Relaxed structures: Im-3m K(100) on Fm-3m K2O(111)

3 cells of K(100) on 5 of K2O(111), with [01-1] along [1-21]; the film is strained by +3.4% and −0.5% in the plane and −1.1% along its normal. The learned potential PET-MAD placed the film on the substrate, for up to three pairs of terminations. DFT then relaxed up to 6 Å on each side of the interface, with the rest of the substrate held and the rest of the film rigid, and the same atoms of each slab alone.

The interface (K65O25), relaxed in r2SCAN+rVV10:
90
Lattice="0 7.7545 0 -11.1926 -3.8772 0 0 0 43.2" pbc="T T F"
K -8.953 -2.593 7.106
K -11.191 1.284 7.106
K -6.714 1.284 7.106
K -2.237 1.284 7.106
K -4.475 5.161 7.106
O -6.715 -1.298 8.153
O -8.954 2.579 8.153
O -4.477 2.579 8.153
O 0 2.579 8.153
O -2.238 6.456 8.153
K -8.951 -0.004 9.06
K -4.474 -0.004 9.06
K -11.19 3.873 9.06
K -6.713 3.873 9.06
K -2.235 3.873 9.06
K -6.718 -1.296 10.885
K -8.957 2.581 10.885
K -4.479 2.581 10.885
K -0.002 2.581 10.885
K -2.241 6.459 10.885
O -8.951 -0.002 11.799
O -4.474 -0.002 11.799
O -11.19 3.875 11.799
O -6.713 3.875 11.799
O -2.236 3.875 11.799
K -8.954 -2.585 12.695
K -6.716 1.292 12.695
K -2.239 1.292 12.695
K -4.477 5.17 12.695
K 0 5.17 12.695
K -8.954 0 14.522
K -4.477 0 14.522
K 0 0 14.522
K -6.716 3.877 14.522
K -2.239 3.877 14.522
O -8.954 -2.585 15.436
O -6.716 1.292 15.436
O -2.239 1.292 15.436
O -4.477 5.17 15.436
O 0 5.17 15.436
K -6.716 -1.292 16.35
K -8.954 2.585 16.35
K -4.477 2.585 16.35
K 0 2.585 16.35
K -2.239 6.462 16.35
K -8.954 -2.585 18.178
K -6.716 1.292 18.178
K -2.239 1.292 18.178
K -4.477 5.17 18.178
K 0 5.17 18.178
O -4.529 2.622 19.049
O -2.186 6.499 19.049
O -11.156 -1.324 19.136
O -6.751 -1.324 19.137
O -8.954 2.56 19.194
K -4.49 0.019 19.921
K -2.223 3.898 19.922
K -11.126 3.858 20.021
K -6.781 3.859 20.026
K -8.954 -0.012 20.086
K -4.514 2.705 21.726
K -2.195 6.586 21.731
K -6.644 -1.364 21.88
K -0.07 2.508 21.881
K -8.955 2.488 22.09
O -4.442 0.047 22.518
O -2.271 3.922 22.519
O -8.952 -0.041 23.002
O -0.06 -0.02 22.991
O -6.648 3.861 22.991
K -8.95 -2.612 23.663
K -6.474 1.144 23.681
K -2.563 1.509 23.735
K -0.24 5.014 23.684
K -4.157 5.381 23.726
K -0.346 0.01 25.641
K -6.362 3.889 25.647
K -8.95 0.063 25.818
K -4.981 -0.026 28.191
K -1.729 3.842 28.193
K -8.957 3.84 28.856
K -8.955 -0.048 30.879
K -1.493 -0.048 30.879
K -5.224 3.829 30.879
K -5.223 -0.053 33.497
K -8.954 3.824 33.497
K -1.492 3.824 33.497
K -8.954 -0.049 36.116
K -1.492 -0.049 36.116
K -5.223 3.828 36.116

The strained slab of Im-3m K(100) alone (K15), relaxed in r2SCAN+rVV10:
15
Lattice="0 7.7545 0 -11.1926 -3.8772 0 0 0 24" pbc="T T F"
K -8.951 -0.084 6.77
K -1.485 -0.072 6.774
K -5.185 3.804 6.774
K -5.23 -0.073 9.424
K -8.946 3.791 9.416
K -1.494 3.803 9.432
K -8.963 -0.07 11.992
K -1.501 -0.07 11.992
K -5.232 3.807 11.992
K -5.231 -0.076 14.611
K -8.962 3.802 14.611
K -1.5 3.801 14.611
K -8.962 -0.072 17.23
K -1.5 -0.072 17.23
K -5.231 3.806 17.23
